Relaxed structures from a DFT study of these cases:
- solid Hf(C9H18NO)3(NMe2) (C9H18NO has SMILES CC(C)(C)N=C([O-])C(C)(C)C); molecular crystal, 4 formula units per primitive cell, hypothetical packing copied from the Zr analogue, an ordered model of a disordered crystal
- gaseous Hf(C9H18NO)3(NMe2) (C9H18NO has SMILES CC(C)(C)N=C([O-])C(C)(C)C); 4 formula units per primitive cell, hypothetical packing copied from the Zr analogue, an ordered model of a disordered crystal

They can include metastable forms, forms that only their symmetry keeps from distorting, and reference structures, such as a clean host or a free molecule. Many lattices were held, and may come from another functional.

The crystal (HfC29H60N4O3), relaxed in rev-vdW-DF2 with the lattice free:
{"group": "P2_1/c", "cell": {"a": 10.796, "b": 17.169, "c": 20.725, "beta": 120.89}, "sites": [["C", "4e", 0.0141, 0.6457, 0.8238], ["C", "4e", 0.0214, 0.5081, 0.297], ["C", "4e", 0.0474, 0.6836, 0.7674], ["C", "4e", 0.0517, 0.6844, 0.4541], ["C", "4e", 0.0651, 0.6129, 0.5627], ["C", "4e", 0.0855, 0.1876, 0.8126], ["C", "4e", 0.0934, 0.7318, 0.2933], ["C", "4e", 0.1188, 0.5918, 0.1224], ["C", "4e", 0.1431, 0.0046, 0.2565], ["C", "4e", 0.1448, 0.6691, 0.5386], ["C", "4e", 0.1673, 0.5545, 0.0203], ["C", "4e", 0.1818, 0.746, 0.5829], ["C", "4e", 0.1852, 0.0312, 0.3364], ["C", "4e", 0.2046, 0.6126, 0.0841], ["C", "4e", 0.2098, 0.5763, 0.7619], ["C", "4e", 0.2109, 0.0625, 0.2267], ["C", "4e", 0.2685, 0.1949, 0.5131], ["C", "4e", 0.289, 0.6325, 0.5557], ["C", "4e", 0.3553, 0.0944, 0.1094], ["C", "4e", 0.3678, 0.6079, 0.141], ["C", "4e", 0.3704, 0.2376, 0.7378], ["C", "4e", 0.3836, 0.0983, 0.7325], ["C", "4e", 0.3888, 0.1154, 0.9997], ["C", "4e", 0.4124, 0.5575, 0.3834], ["C", "4e", 0.4292, 0.1858, 0.5393], ["C", "4e", 0.4627, 0.205, 0.4773], ["C", "4e", 0.4642, 0.1181, 0.0855], ["C", "4e", 0.4698, 0.0997, 0.5599], ["C", "4e", 0.4703, 0.6955, 0.3734], ["H", "4e", 0.0021, 0.5934, 0.0811], ["H", "4e", 0.0065, 0.7014, 0.296], ["H", "4e", 0.0283, 0.6288, 0.4232], ["H", "4e", 0.0308, 0.0868, 0.6923], ["H", "4e", 0.0352, 0.1392, 0.9455], ["H", "4e", 0.0357, 0.5595, 0.5282], ["H", "4e", 0.0513, 0.2123, 0.0601], ["H", "4e", 0.0521, 0.0122, 0.8538], ["H", "4e", 0.0532, 0.5603, 0.9758], ["H", "4e", 0.0556, 0.216, 0.8504], ["H", "4e", 0.0564, 0.5692, 0.3017], ["H", "4e", 0.0656, 0.1813, 0.6714], ["H", "4e", 0.0824, 0.0255, 0.7775], ["H", "4e", 0.1072, 0.7237, 0.4354], ["H", "4e", 0.112, 0.6432, 0.8801], ["H", "4e", 0.1152, 0.7002, 0.2539], ["H", "4e", 0.1306, 0.13, 0.8355], ["H", "4e", 0.1326, 0.5959, 0.622], ["H", "4e", 0.1412, 0.5064, 0.8626], ["H", "4e", 0.1435, 0.6324, 0.1685], ["H", "4e", 0.1436, 0.0907, 0.3332], ["H", "4e", 0.1464, 0.5323, 0.1459], ["H", "4e", 0.1659, 0.121, 0.2236], ["H", "4e", 0.1706, 0.2228, 0.8123], ["H", "4e", 0.1866, 0.0463, 0.1699], ["H", "4e", 0.1873, 0.006, 0.5413], ["H", "4e", 0.1913, 0.7301, 0.3496], ["H", "4e", 0.2019, 0.1602, 0.4619], ["H", "4e", 0.2314, 0.2443, 0.0005], ["H", "4e", 0.2343, 0.5663, 0.9953], ["H", "4e", 0.2481, 0.1738, 0.5571], ["H", "4e", 0.2609, 0.2404, 0.6867], ["H", "4e", 0.2675, 0.1374, 0.0906], ["H", "4e", 0.2683, 0.578, 0.5235], ["H", "4e", 0.2779, 0.0919, 0.6793], ["H", "4e", 0.2985, 0.1563, 0.9713], ["H", "4e", 0.3037, 0.0328, 0.3731], ["H", "4e", 0.3069, 0.0377, 0.0841], ["H", "4e", 0.3287, 0.0653, 0.2636], ["H", "4e", 0.3319, 0.5731, 0.399], ["H", "4e", 0.3441, 0.0563, 0.9815], ["H", "4e", 0.3473, 0.6727, 0.539], ["H", "4e", 0.357, 0.2344, 0.7875], ["H", "4e", 0.3573, 0.553, 0.3219], ["H", "4e", 0.3591, 0.6192, 0.6161], ["H", "4e", 0.3614, 0.0938, 0.7792], ["H", "4e", 0.3958, 0.637, 0.1939], ["H", "4e", 0.4018, 0.5465, 0.1536], ["H", "4e", 0.4037, 0.0625, 0.5106], ["H", "4e", 0.4095, 0.0887, 0.1708], ["H", "4e", 0.4115, 0.161, 0.4324], ["H", "4e", 0.4156, 0.5905, 0.9217], ["H", "4e", 0.4198, 0.7024, 0.9998], ["H", "4e", 0.4231, 0.2379, 0.9513], ["H", "4e", 0.4242, 0.2068, 0.2413], ["H", "4e", 0.4283, 0.635, 0.1172], ["H", "4e", 0.4524, 0.0814, 0.6055], ["H", "4e", 0.4529, 0.0491, 0.7371], ["H", "4e", 0.4579, 0.5002, 0.4082], ["H", "4e", 0.4647, 0.1254, 0.9801], ["Hf", "4e", 0.3616, 0.6998, 0.7625], ["N", "4e", 0.1633, 0.6897, 0.048], ["N", "4e", 0.1713, 0.648, 0.7667], ["N", "4e", 0.4526, 0.1715, 0.7353], ["N", "4e", 0.4807, 0.7302, 0.8905], ["O", "4e", 0.2376, 0.7363, 0.6574], ["O", "4e", 0.3337, 0.5751, 0.7633], ["O", "4e", 0.3865, 0.684, 0.2994]]}

A free molecule (29 C, 60 H, 1 Hf, 4 N and 3 O atoms), relaxed in rev-vdW-DF2:
97
pbc="F F F"
H -3.673 0.79 -0.789
H -3.696 1.039 -2.567
H -3.552 2.437 -1.469
H 5.267 3.481 -0.881
H 4.118 4.836 -0.652
H 4.753 3.966 0.764
H 3.628 2.46 -2.45
H 2.002 1.972 -1.917
H 2.381 3.707 -2.168
H 4.57 1.15 -0.345
H 3.939 1.589 1.267
H 2.885 0.756 0.083
H -0.158 5.52 2.723
H 1.521 4.9 2.643
H 0.802 5.67 1.219
H -2.003 4.415 1.467
H -1.087 4.498 -0.061
H -1.722 2.932 0.515
H -0.985 3.289 3.511
H -0.653 1.813 2.565
H 0.673 2.626 3.441
H -2.455 -1.827 -3.59
H -1.332 -3.135 -4.037
H -2.939 -3.533 -3.4
H -3.582 -3.211 -1.091
H -3.197 -1.472 -1.23
H -2.487 -2.441 0.088
H -0.229 -4.555 -1.982
H -1.887 -4.926 -1.46
H -0.76 -4.122 -0.34
H 1.851 0.192 2.558
H 2.457 -1.205 3.489
H 0.939 -0.404 3.965
H 1.257 -2.737 0.316
H 2.642 -2.553 1.431
H 2.088 -1.164 0.467
H -0.219 -2.824 3.76
H 1.301 -3.514 3.169
H -0.167 -3.621 2.166
H 2.983 -0.503 -3.09
H 3.472 -1.987 -3.962
H 3.22 -2.023 -2.196
H 1.722 -4.03 -2.71
H 2.039 -3.745 -4.432
H 0.372 -3.899 -3.869
H -0.138 -1.516 -4.93
H 1.546 -1.535 -5.518
H 0.958 -0.163 -4.538
H -4.146 0.127 4.046
H -3.146 1.285 3.126
H -4.183 0.132 2.258
H -2.34 -0.651 5.306
H -1.17 0.427 4.513
H -0.842 -1.319 4.646
H -3.632 -2.302 2.188
H -3.699 -2.31 3.968
H -2.281 -2.988 3.128
H -1.473 3.165 -2.506
H -1.526 1.805 -3.67
H -0.098 2.032 -2.627
N 2.178 3.473 0.482
O 0.612 1.73 0.29
O 1.04 -0.283 -1.756
O -2.178 0.044 0.906
C 1.049 2.937 0.73
N -0.588 -1.745 -1.635
N -0.335 -0.964 1.513
N -1.802 1.252 -1.63
C -3.244 1.38 -1.611
C 4.42 3.846 -0.278
C 2.775 2.743 -1.809
C 3.679 1.505 0.199
C 0.585 5.021 2.079
C -1.271 3.884 0.835
C -0.248 2.792 2.858
C -2.095 -2.83 -3.312
C -2.788 -2.458 -0.969
C -1.074 -4.185 -1.394
C 1.548 -0.712 3.107
C 1.751 -2.052 1.022
C 0.391 -2.974 2.863
C 2.853 -1.591 -3.141
C 1.356 -3.501 -3.603
C 0.898 -1.254 -4.672
C -3.538 0.257 3.137
C -1.626 -0.574 4.471
C -3.029 -2.185 3.102
C 3.234 2.871 -0.347
C 0.035 3.667 1.623
C -1.587 -2.812 -1.862
C 0.792 -1.666 2.165
C 1.38 -1.982 -3.395
C -2.393 -0.778 3.156
C 0.536 -1.42 -2.232
C -1.549 -0.593 1.876
C -1.199 2.099 -2.65
Hf -0.496 0.262 -0.423

A free molecule (29 C, 60 H, 1 Hf, 4 N and 3 O atoms), relaxed in rev-vdW-DF2:
97
pbc="F F F"
H 0.937 3.74 0.691
H 2.619 3.707 1.312
H 1.248 3.736 2.452
H -0.099 -4.872 4.128
H -0.479 -3.573 5.301
H -1.761 -4.216 4.249
H 1.745 -3.438 3.276
H 1.432 -1.854 2.53
H 1.333 -2.042 4.311
H -0.14 -4.395 1.68
H -1.762 -3.649 1.751
H -0.381 -2.742 1.06
H -3.62 0.915 4.926
H -3.609 -0.796 4.395
H -2.309 -0.195 5.436
H -1.935 2.549 4.048
H -0.598 1.469 4.527
H -0.715 2.051 2.843
H -3.809 1.687 2.564
H -2.608 1.2 1.34
H -3.782 0.006 1.962
H 4.48 1.519 -1.814
H 4.382 0.319 -3.13
H 4.201 2.041 -3.493
H 2.557 2.984 -1.241
H 0.957 2.735 -1.974
H 2.305 3.352 -2.972
H 1.926 -0.189 -4.137
H 1.924 1.526 -4.621
H 0.6 0.88 -3.615
H -3.376 -2.334 -1.347
H -3.817 -0.681 -0.844
H -2.593 -1.591 0.075
H 0.067 -1.581 -2.558
H -1.167 -2.855 -2.343
H -0.353 -2.158 -0.921
H -3.193 0.067 -3.349
H -2.653 -1.578 -3.707
H -1.52 -0.22 -3.894
H 2.95 -3.204 0.303
H 3.563 -4.052 -1.147
H 1.86 -3.525 -1.062
H 2.283 -2.418 -3.311
H 3.954 -3.011 -3.202
H 3.649 -1.305 -3.558
H 5.156 -0.689 -1.411
H 5.411 -2.437 -1.183
H 4.738 -1.455 0.143
H -3.47 4.45 -1.186
H -2.847 3.617 0.265
H -1.711 4.35 -0.887
H -4.785 2.632 -1.849
H -4.292 1.642 -0.457
H -4.194 0.985 -2.108
H -1.309 3.328 -3.136
H -3.043 3.578 -3.454
H -2.308 1.982 -3.741
H 2.01 1.667 3.534
H 3.417 1.574 2.43
H 2.279 0.208 2.543
N -1.208 -1.732 3.569
O -0.579 -0.364 1.762
O 1.748 -1.125 0.179
O -0.619 2.245 -0.344
C -1.265 -0.649 2.898
N 2.018 0.376 -1.395
N -1.216 0.319 -1.195
N 1.544 1.883 1.466
C 1.587 3.33 1.475
C -0.692 -3.958 4.292
C 1.128 -2.526 3.343
C -0.682 -3.449 1.843
C -2.977 0.078 4.607
C -1.299 1.714 3.713
C -3.15 0.866 2.237
C 3.966 1.259 -2.753
C 2.037 2.662 -2.156
C 1.683 0.828 -3.803
C -2.984 -1.391 -0.934
C -0.758 -1.926 -1.917
C -2.34 -0.615 -3.274
C 2.892 -3.254 -0.791
C 3.297 -2.158 -2.969
C 4.742 -1.594 -0.949
C -2.661 3.808 -0.802
C -4.052 1.886 -1.503
C -2.302 2.855 -3.078
C -0.363 -2.889 3.239
C -2.176 0.494 3.37
C 2.446 1.225 -2.528
C -1.858 -0.851 -1.834
C 3.318 -1.924 -1.45
C -2.645 2.497 -1.614
C 2.364 -0.814 -0.961
C -1.515 1.597 -1.07
C 2.345 1.309 2.539
Hf 0.481 0.544 0.365
